Relaxed structures: P-3m1 TiSe2(0001) on Fm-3m ScAs(100)

16 cells of TiSe2(0001) on 11 of ScAs(100), with [5-720] along [01-2]; the film is strained by −1.2% and −4.4% in the plane and +2.1% along its normal. The learned potential PET-MAD placed the film on the substrate, for up to three pairs of terminations. DFT then relaxed up to 6 Å on each side of the interface, with the rest of the substrate held and the rest of the film rigid, and the same atoms of each slab alone.

The interface (55 As, 55 Sc, 64 Se and 32 Ti atoms), relaxed in r2SCAN+rVV10:
206
Lattice="3.868 11.6041 0 -11.6041 7.7361 0 0 0 38.4" pbc="T T F"
As -1.932 1.936 7.6
As -5.8 5.804 7.6
As -1.932 5.804 7.6
As 1.936 5.804 7.6
As -9.668 9.672 7.6
As -5.8 9.672 7.6
As -1.932 9.672 7.6
As 1.936 9.672 7.6
As -5.8 13.54 7.6
As -1.932 13.54 7.6
As -5.8 17.408 7.6
Sc -0.002 0.005 7.781
Sc -3.87 3.873 7.781
Sc -0.002 3.873 7.781
Sc -7.738 7.741 7.781
Sc -3.87 7.741 7.781
Sc -0.002 7.741 7.781
Sc -7.738 11.609 7.781
Sc -3.87 11.609 7.781
Sc -0.002 11.609 7.781
Sc -7.738 15.477 7.781
Sc -3.87 15.477 7.781
As -0.001 0.001 10.42
Sc -1.934 1.936 10.398
As -3.869 3.869 10.42
As -0.001 3.869 10.42
Sc -5.802 5.804 10.398
Sc -1.934 5.804 10.398
Sc 1.934 5.804 10.398
As -7.737 7.737 10.42
As -3.869 7.737 10.42
As -0.001 7.737 10.42
Sc -9.67 9.672 10.398
Sc -5.802 9.672 10.398
Sc -1.934 9.672 10.398
Sc 1.934 9.672 10.398
As -7.737 11.605 10.42
As -3.869 11.605 10.42
As -0.001 11.605 10.42
Sc -5.802 13.54 10.398
Sc -1.934 13.54 10.398
As -7.737 15.473 10.42
As -3.869 15.473 10.42
Sc -5.802 17.408 10.398
Sc 0 0 13.138
As -1.934 1.934 13.138
Sc -3.868 3.868 13.138
Sc 0 3.868 13.138
As -5.802 5.802 13.138
As -1.934 5.802 13.138
As 1.934 5.802 13.138
Sc -7.736 7.736 13.138
Sc -3.868 7.736 13.138
Sc 0 7.736 13.138
As -9.67 9.67 13.138
As -5.802 9.67 13.138
As -1.934 9.67 13.138
As 1.934 9.67 13.138
Sc -7.736 11.604 13.138
Sc -3.868 11.604 13.138
Sc 0 11.604 13.138
As -5.802 13.538 13.138
As -1.934 13.538 13.138
Sc -7.736 15.472 13.138
Sc -3.868 15.472 13.138
As -5.802 17.406 13.138
As 0 0.007 15.868
Sc -1.931 1.936 15.883
As -3.865 3.865 15.871
As 0.001 3.871 15.871
Sc -5.801 5.8 15.867
Sc -1.935 5.8 15.881
As -7.735 7.738 15.861
As -3.866 7.731 15.863
As 0.003 7.736 15.87
Sc -9.667 9.673 15.874
Sc -5.8 9.669 15.862
Sc -1.937 9.668 15.875
Sc 1.94 9.673 15.878
As -7.733 11.608 15.86
As -3.869 11.601 15.856
As 0.002 11.603 15.872
Sc -9.664 13.539 15.875
Sc -5.802 13.542 15.861
Sc -1.936 13.536 15.87
As -7.734 15.479 15.862
As -3.87 15.472 15.857
Sc -5.802 17.412 15.868
As -1.928 1.936 18.631
Sc -3.913 3.873 18.612
Sc 0.053 3.868 18.604
As -5.824 5.789 18.559
As -1.93 5.801 18.628
Sc -7.73 7.736 18.594
Sc -3.903 7.713 18.607
Sc 0.027 7.732 18.586
Sc -11.558 7.761 18.612
As -9.638 9.683 18.579
As -5.811 9.662 18.555
As -1.943 9.665 18.598
As 1.949 9.672 18.607
Sc -7.714 11.641 18.596
Sc -3.889 11.562 18.593
Sc -0.023 11.616 18.595
As -9.64 13.543 18.587
As -5.798 13.546 18.555
As -1.958 13.529 18.571
Sc -3.878 15.437 18.589
Sc -7.703 15.517 18.603
As -5.783 17.424 18.568
Se -7.765 6.08 21.483
Se -4.544 7.513 21.508
Se -10.805 7.988 21.527
Se -7.561 9.425 21.488
Se -4.319 10.915 21.475
Se -7.363 12.797 21.474
Se -4.104 14.313 21.464
Se -7.154 16.192 21.49
Se 1.026 3.655 21.571
Se -4.777 4.106 21.552
Se 1.28 7.053 21.649
Se -1.167 12.309 21.634
Se -1.46 8.937 21.731
Se 1.561 10.426 21.74
Se -2.028 2.194 21.79
Se -1.752 5.571 21.785
Ti -8.719 7.806 23.049
Ti -5.301 12.676 23.018
Ti -5.074 16.049 23.023
Ti -5.762 5.91 23.081
Ti -5.537 9.296 23.051
Ti -8.493 11.169 23.056
Ti -2.125 14.127 23.119
Ti -8.255 14.546 23.091
Ti -0.02 2.013 23.221
Ti -2.368 10.742 23.197
Ti -8.009 17.945 23.157
Ti -2.854 3.97 23.331
Ti 0.233 5.42 23.276
Ti -2.613 7.358 23.282
Ti 0.496 8.809 23.336
Ti 0.759 12.189 23.355
Se -6.699 7.683 24.583
Se -6.449 11.061 24.564
Se -3.356 12.544 24.633
Se -6.199 14.427 24.572
Se -3.09 15.911 24.594
Se -5.944 17.795 24.614
Se 2.552 8.575 24.743
Se -3.617 9.162 24.704
Se -9.556 9.569 24.654
Se -9.303 12.936 24.688
Se -0.861 3.768 24.837
Se -3.872 5.763 24.765
Se 2.789 11.969 24.799
Se -0.24 13.969 24.811
Se -0.655 7.169 24.86
Se -0.453 10.571 24.852
Se -2.053 2.168 27.776
Se 1.089 3.619 27.776
Se -4.954 4.102 27.776
Se -1.812 5.553 27.776
Se -7.856 6.036 27.776
Se 1.331 7.003 27.776
Se -4.713 7.486 27.776
Se -10.757 7.97 27.776
Se -1.57 8.937 27.776
Se -7.614 9.421 27.776
Se 1.573 10.388 27.776
Se -4.471 10.871 27.776
Se -1.328 12.322 27.776
Se -7.372 12.805 27.776
Se -4.229 14.256 27.776
Se -7.13 16.19 27.776
Ti -0.055 1.993 29.332
Ti -2.956 3.927 29.332
Ti 0.186 5.378 29.332
Ti -5.857 5.861 29.332
Ti -2.715 7.311 29.332
Ti -8.758 7.795 29.332
Ti 0.428 8.762 29.332
Ti -5.616 9.245 29.332
Ti -2.473 10.696 29.332
Ti -8.517 11.179 29.332
Ti 0.67 12.146 29.332
Ti -5.374 12.63 29.332
Ti -2.231 14.081 29.332
Ti -8.275 14.564 29.332
Ti -5.132 16.015 29.332
Ti -8.033 17.949 29.332
Se -0.955 3.772 30.889
Se -3.856 5.706 30.889
Se -0.713 7.157 30.889
Se -6.757 7.64 30.889
Se 2.43 8.607 30.889
Se -3.614 9.091 30.889
Se -9.658 9.574 30.889
Se -0.471 10.541 30.889
Se -6.515 11.024 30.889
Se 2.672 11.992 30.889
Se -3.372 12.475 30.889
Se -9.416 12.959 30.889
Se -0.229 13.926 30.889
Se -6.273 14.409 30.889
Se -3.13 15.86 30.889
Se -6.031 17.794 30.889

The strained slab of P-3m1 TiSe2(0001) alone (64 Se and 32 Ti atoms), relaxed in r2SCAN+rVV10:
96
Lattice="3.868 11.6041 0 -11.6041 7.7361 0 0 0 22.4" pbc="T T F"
Se -1.996 2.184 6.561
Se 1.147 3.634 6.561
Se -4.897 4.118 6.56
Se -1.754 5.569 6.561
Se -7.799 6.052 6.561
Se 1.388 7.019 6.561
Se -4.655 7.503 6.56
Se -10.699 7.986 6.56
Se -1.513 8.953 6.561
Se -7.557 9.437 6.56
Se 1.63 10.403 6.561
Se -4.414 10.887 6.56
Se -1.271 12.338 6.56
Se -7.315 12.821 6.561
Se -4.172 14.271 6.56
Se -7.073 16.205 6.561
Ti -0.004 2.024 8.125
Ti -2.905 3.957 8.126
Ti 0.237 5.409 8.124
Ti -5.806 5.894 8.124
Ti -2.663 7.341 8.126
Ti -8.707 7.827 8.127
Ti 0.48 8.794 8.126
Ti -5.565 9.279 8.124
Ti -2.423 10.726 8.125
Ti -8.465 11.211 8.125
Ti 0.721 12.178 8.126
Ti -5.322 12.664 8.126
Ti -2.18 14.112 8.123
Ti -8.225 14.594 8.125
Ti -5.081 16.048 8.126
Ti -7.982 17.979 8.124
Se -0.893 3.787 9.68
Se -3.795 5.722 9.68
Se -0.652 7.172 9.68
Se -6.695 7.655 9.68
Se 2.491 8.623 9.68
Se -3.553 9.106 9.68
Se -9.597 9.59 9.68
Se -0.41 10.557 9.681
Se -6.454 11.04 9.68
Se 2.733 12.007 9.68
Se -3.311 12.491 9.68
Se -9.355 12.974 9.68
Se -0.168 13.941 9.68
Se -6.212 14.425 9.68
Se -3.069 15.875 9.68
Se -5.97 17.809 9.681
Se -2.024 2.184 12.678
Se 1.119 3.635 12.678
Se -4.925 4.118 12.678
Se -1.782 5.569 12.678
Se -7.826 6.052 12.678
Se 1.361 7.019 12.678
Se -4.683 7.503 12.678
Se -10.727 7.986 12.678
Se -1.54 8.953 12.678
Se -7.584 9.437 12.678
Se 1.603 10.404 12.678
Se -4.441 10.887 12.678
Se -1.298 12.338 12.678
Se -7.342 12.821 12.678
Se -4.199 14.272 12.678
Se -7.1 16.206 12.678
Ti -0.026 2.009 14.235
Ti -2.927 3.943 14.235
Ti 0.216 5.394 14.235
Ti -5.828 5.877 14.235
Ti -2.685 7.328 14.235
Ti -8.729 7.811 14.235
Ti 0.458 8.778 14.235
Ti -5.586 9.262 14.235
Ti -2.443 10.712 14.235
Ti -8.487 11.196 14.235
Ti 0.7 12.163 14.235
Ti -5.344 12.646 14.235
Ti -2.201 14.097 14.235
Ti -8.245 14.58 14.235
Ti -5.102 16.031 14.235
Ti -8.003 17.965 14.235
Se -0.925 3.788 15.791
Se -3.826 5.722 15.791
Se -0.683 7.173 15.791
Se -6.727 7.656 15.791
Se 2.46 8.623 15.791
Se -3.584 9.107 15.791
Se -9.628 9.59 15.791
Se -0.441 10.557 15.791
Se -6.485 11.041 15.791
Se 2.701 12.008 15.791
Se -3.342 12.491 15.791
Se -9.386 12.975 15.791
Se -0.2 13.942 15.791
Se -6.243 14.425 15.791
Se -3.101 15.876 15.791
Se -6.002 17.81 15.791
